Relaxed crystal structures

RbSc3S4 (P63/mmc), relaxed in r2SCAN+rVV10:
{"group": "P6_3/mmc", "cell": {"a": 3.745, "c": 27.037}, "sites": [["Rb", "2c", "1/3", "2/3", 0.25], ["Sc", "2a", 0, 0, 0], ["Sc", "4f", "1/3", "2/3", 0.61], ["S", "4e", 0, 0, 0.1616], ["S", "4f", "1/3", "2/3", 0.0546]]}

RbSc3Se4 (P63/mmc), relaxed in r2SCAN+rVV10:
{"group": "P6_3/mmc", "cell": {"a": 3.917, "c": 28.184}, "sites": [["Rb", "2c", "1/3", "2/3", 0.25], ["Sc", "2a", 0, 0, 0], ["Sc", "4f", "1/3", "2/3", 0.6105], ["Se", "4e", 0, 0, 0.1628], ["Se", "4f", "1/3", "2/3", 0.0548]]}

Sc2AsS (R-3m), relaxed in r2SCAN+rVV10:
{"group": "R-3m", "cell": {"a": 3.772, "c": 18.447}, "sites": [["Sc", "6c", 0, 0, 0.2494], ["As", "3a", 0, 0, 0], ["S", "3b", 0, 0, 0.5]]}
